Relaxed structures from a DFT study of the aqueous cleavage of the Si-N bond of Si(NH2)2F-NH2 (a cluster model of silicon nitride) by HF; 3 further explicit waters

They can include metastable forms and fragments. Learned potentials proposed many of the starting structures.

The reactants' complex (2 F, 13 H, 3 N, 3 O and 1 Si atoms, singlet), relaxed in B3LYP-D4 in a continuum of water:
22
pbc="F F F"
N 0.294 1.905 -0.342
Si 1.396 0.76 0.178
N 1.661 0.829 1.839
F 2.688 0.891 -0.78
N 0.9 -0.943 -0.149
F -1.471 -1.342 0.856
O -0.082 -0.967 -2.802
O -2.458 -0.732 -1.462
O -1.231 0.419 2.805
H 0.233 2.209 -1.311
H -0.537 2.14 0.196
H 1.912 1.715 2.277
H 2.091 0.046 2.333
H -0.037 -1.17 0.327
H 1.589 -1.647 0.147
H -2.135 -0.939 -0.539
H 0.719 -1.084 -1.171
H -0.091 -1.785 -3.32
H -2.756 0.189 -1.428
H -0.993 -0.891 -2.417
H -0.295 0.655 2.663
H -1.398 -0.258 2.099

The products' complex (2 F, 13 H, 3 N, 3 O and 1 Si atoms, singlet), relaxed in B3LYP-D4 in a continuum of water:
22
pbc="F F F"
N -0.152 1.866 -0.898
Si 0.905 0.277 -0.463
N 1.993 -1.331 -0.217
F 0.085 -0.552 -1.725
N -2.279 -2.039 0.032
F 2.05 0.8 -1.647
O 1.768 1.129 0.772
O -0.235 -0.254 0.71
O -1.561 1.674 1.998
H -1.92 -2.901 -0.384
H -0.664 2.204 -0.076
H 1.511 -2.176 -0.538
H 2.88 -1.284 -0.725
H -2.845 -2.318 0.837
H -1.044 0.927 1.584
H 2.532 1.606 0.422
H 2.22 -1.473 0.771
H -0.937 -0.888 0.4
H -2.924 -1.635 -0.651
H -0.965 2.05 2.661
H -0.846 1.679 -1.628
H 0.429 2.639 -1.233

An intermediate (2 F, 13 H, 3 N, 3 O and 1 Si atoms, singlet), relaxed in B3LYP-D4 in a continuum of water:
22
pbc="F F F"
N 1.713 0.179 -1.473
Si 0.712 0.799 -0.242
N 0.83 2.589 -1.029
F 1.391 1.453 1.114
N 0.707 -0.904 0.669
F -2.527 -0.884 0.515
O -1.35 -0.936 2.832
O -0.923 0.934 -0.293
O -1.194 -2.761 -0.687
H -1.508 -0.083 3.262
H 1.987 -0.797 -1.539
H 0.431 2.63 -1.972
H 0.31 3.27 -0.466
H 0.178 -0.865 1.556
H -1.537 0.207 0.027
H -1.894 -0.91 1.996
H 1.791 2.938 -1.096
H 1.654 -1.22 0.901
H 0.26 -1.653 0.112
H -1.275 -2.625 -1.642
H 2.039 0.716 -2.272
H -1.793 -2.078 -0.274

An intermediate (2 F, 13 H, 3 N, 3 O and 1 Si atoms, singlet), relaxed in B3LYP-D4 in a continuum of water:
22
pbc="F F F"
N 0.562 -0.001 1.106
Si -0.147 0.991 -0.227
N -1.112 2.181 1.011
F -0.816 1.935 -1.51
N 0.866 0.025 -1.6
F 1.166 2.092 -0.163
O 1.693 -2.373 0.403
O -1.502 -0.104 -0.33
O -0.956 -2.807 -0.515
H -2.136 0.147 -1.015
H 1.326 -1.468 0.69
H -1.774 1.662 1.594
H -0.475 2.671 1.646
H 1.851 -0.078 -1.343
H 0.842 0.512 -2.5
H 1.898 -2.837 1.228
H -1.65 2.899 0.517
H -1.21 -1.856 -0.439
H 0.503 -0.918 -1.76
H -0.022 -2.811 -0.213
H 1.235 0.513 1.676
H -0.142 -0.375 1.745

An intermediate (2 F, 13 H, 3 N, 3 O and 1 Si atoms, singlet), relaxed in B3LYP-D4 in a continuum of water:
22
pbc="F F F"
N -0.83 0.883 0.447
Si 0.688 -0.227 0.892
N 2.294 -1.206 1.442
F 1.404 1.117 1.529
N -0.276 -1.218 1.888
F -0.304 0.177 -2.681
O -2.539 -0.517 -1.558
O 1.103 -0.526 -0.668
O -0.076 2.636 -1.867
H -1.71 -0.305 -2.071
H -0.567 1.662 -0.18
H 2.265 -2.193 1.167
H 3.13 -0.809 1.002
H -1.283 -1.119 1.977
H -2.539 -1.481 -1.463
H -0.808 3.169 -2.21
H 2.457 -1.183 2.454
H 0.534 -0.243 -1.445
H 0.071 -2.02 2.406
H -0.186 1.738 -2.286
H -1.256 1.303 1.279
H -1.572 0.363 -0.051

An intermediate (2 F, 13 H, 3 N, 3 O and 1 Si atoms, singlet), relaxed in B3LYP-D4 in a continuum of water:
22
pbc="F F F"
N -0.446 1.441 1
Si 1.048 1.198 0.151
N 1.376 -0.403 1.273
F 0.817 2.593 -0.793
N 1.22 0.212 -1.27
F 2.424 1.824 0.817
O -2.395 -0.392 -0.015
O -1.21 -0.563 -2.512
O -0.748 -2.406 0.874
H -1.426 0.147 -3.136
H -1.773 0.3 0.329
H 1.401 -0.17 2.27
H 2.283 -0.832 1.064
H 1.689 -0.69 -1.209
H -1.43 -1.746 0.59
H -2.139 -0.464 -0.963
H 0.657 -1.143 1.158
H -0.361 -0.273 -2.079
H 1.537 0.7 -2.107
H -1.1 -2.797 1.688
H -0.876 2.36 0.914
H -0.547 1.104 1.956

An intermediate (2 F, 13 H, 3 N, 3 O and 1 Si atoms, singlet), relaxed in B3LYP-D4 in a continuum of water:
22
pbc="F F F"
N 0.331 -0.073 1.698
Si 1.18 -0.983 0.483
N 1.362 -0.485 -1.168
F 1.715 -2.489 0.905
N -0.526 -1.86 -0.018
F 2.663 -0.279 0.925
O -0.317 1.783 -1.655
O -2.419 0.053 -1.232
O -0.4 2.571 0.999
H -0.57 -0.404 2.039
H -0.339 2.226 -0.775
H 2.292 -0.186 -1.456
H -0.385 -2.58 -0.733
H -1.234 -1.202 -0.395
H -0.956 -2.339 0.779
H 0.327 1.043 -1.515
H 0.931 -1.028 -1.915
H -1.732 0.741 -1.421
H 0.318 3.141 1.314
H -3.015 0.468 -0.59
H -0.12 1.647 1.241
H 0.896 0.234 2.489

An intermediate (2 F, 13 H, 3 N, 3 O and 1 Si atoms, singlet), relaxed in B3LYP-D4 in a continuum of water:
22
pbc="F F F"
N -1.951 -1.477 -0.46
Si -0.392 -0.632 -0.677
N 0.929 -0.936 0.412
F 0.156 -1.838 -1.758
N -1.032 0.782 0.541
F -1.958 -2.893 1.559
O 2.885 1.008 -0.171
O -0.292 0.58 -1.826
O 1.079 2.824 0.843
H 1.802 2.267 0.462
H -1.944 -2.274 0.682
H 1.398 -1.835 0.313
H 2.253 0.26 0.017
H -1.863 1.255 0.174
H -0.316 1.521 0.673
H 3.647 0.847 0.405
H 0.829 -0.714 1.401
H 0.031 0.278 -2.687
H -1.283 0.438 1.474
H 0.945 3.535 0.199
H -2.769 -0.874 -0.349
H -2.158 -2.122 -1.227

An intermediate (2 F, 13 H, 3 N, 3 O and 1 Si atoms, singlet), relaxed in B3LYP-D4 in a continuum of water:
22
pbc="F F F"
N 1.322 -2.237 -0.177
Si 0.972 -0.316 -0.122
N 0.698 1.58 -0.197
F 2.541 -0.071 0.468
N -0.782 -0.662 -0.812
F 1.53 -0.247 -1.728
O -2.105 1.025 1.933
O 0.289 -0.431 1.46
O -1.996 1.749 -0.622
H -1.371 0.227 -0.84
H 1.226 -2.642 -1.114
H 1.305 2.023 -0.892
H 0.909 2.02 0.703
H -0.759 -1.04 -1.763
H -2.193 1.364 0.995
H -1.282 0.494 1.889
H -0.298 1.836 -0.435
H 0.927 -0.267 2.168
H -1.301 -1.332 -0.236
H -2.623 2.129 -1.252
H 0.707 -2.767 0.448
H 2.282 -2.435 0.125

An intermediate (2 F, 13 H, 3 N, 3 O and 1 Si atoms, singlet), relaxed in B3LYP-D4 in a continuum of water:
22
pbc="F F F"
N -2.031 0.232 0.001
Si -0.171 0.319 0.61
N 1.612 0.666 1.352
F -0.514 -0.748 1.899
N 0.14 1.777 -0.725
F -0.701 1.612 1.627
O -0.991 -1.097 -2.594
O 0.37 -0.802 -0.456
O 1.9 -2.703 0.333
H 1.269 -1.943 0.044
H -2.092 -0.153 -0.95
H 1.805 -0.004 2.102
H 1.726 1.6 1.758
H 1.128 1.84 -0.986
H -0.356 1.588 -1.601
H -1.268 -2.023 -2.637
H 2.352 0.536 0.655
H -0.411 -1.023 -1.742
H -0.148 2.708 -0.409
H 1.467 -3.111 1.096
H -2.525 1.129 0.013
H -2.562 -0.398 0.609
